Relaxed point defects in CdAlSbTe (Pmn21)

Each is one defect in a periodic cell, named by the atoms that it adds and removes. Nearby atoms may have rearranged, and its site needn't be the most stable one. Unless it was free, the lattice is the bulk crystal's, which may come from another functional.

One Te vacancy (Al16Cd16Sb16Te15), relaxed in r2SCAN+rVV10:
63
Lattice="0 0 12.7097 8.8613 8.9659 6.3548 -17.7226 0 -12.7097" pbc="T T T"
Te -15.487 1.121 -10.959
Sb -13.289 3.432 -8.021
Cd -13.166 1.299 -6.226
Cd -8.861 1.345 -6.17
Sb -11.089 5.477 -4.901
Te -15.477 1.183 -4.549
Te -11.024 1.014 -4.351
Te -6.699 1.014 -4.351
Al -11.115 3.411 -3.207
Al -6.608 3.411 -3.207
Cd -6.631 7.617 -3.133
Sb -8.861 3.569 -1.755
Sb -13.341 3.551 -1.707
Sb -4.381 3.551 -1.707
Te -8.861 7.841 -1.379
Te -4.405 7.814 -1.372
Cd -13.313 1.296 -0.074
Cd -4.41 1.296 -0.074
Cd 0 1.309 0.007
Al 0 5.503 0.038
Al -8.861 5.581 0.01
Al -4.383 5.573 0.054
Cd -8.861 1.682 0.219
Sb -11.086 5.497 1.499
Sb -6.636 5.497 1.499
Sb -2.173 5.563 1.593
Sb 2.173 5.563 1.593
Te -2.236 1.121 1.751
Te -11.116 1.15 1.777
Te -6.606 1.15 1.777
Al -2.237 3.394 3.132
Al 2.237 3.394 3.132
Al -11.082 3.428 3.186
Al -6.641 3.428 3.186
Cd -6.538 7.659 3.242
Cd -1.473 7.432 3.694
Cd 1.473 7.432 3.694
Sb 0 3.428 4.604
Sb -8.861 3.422 4.681
Sb -4.434 3.432 4.688
Te -8.861 7.787 4.933
Te -4.183 7.774 4.883
Te 4.183 7.774 4.883
Al 0 5.665 6.051
Al -8.861 5.519 6.322
Al -4.413 5.551 6.316
Al 4.413 5.551 6.316
Cd 0 1.35 6.443
Cd -4.557 1.299 6.484
Sb -2.141 5.552 7.722
Sb 2.141 5.552 7.722
Sb -6.634 5.477 7.809
Te -2.246 1.183 8.161
Al -2.175 3.495 9.468
Al 2.175 3.495 9.468
Cd -2.168 7.613 9.584
Cd 2.168 7.613 9.584
Cd 6.631 7.617 9.576
Sb 0 3.493 11.003
Te 4.405 7.814 11.337
Te 0 7.813 11.396
Al 4.383 5.573 12.763
Cd 6.538 7.659 15.952
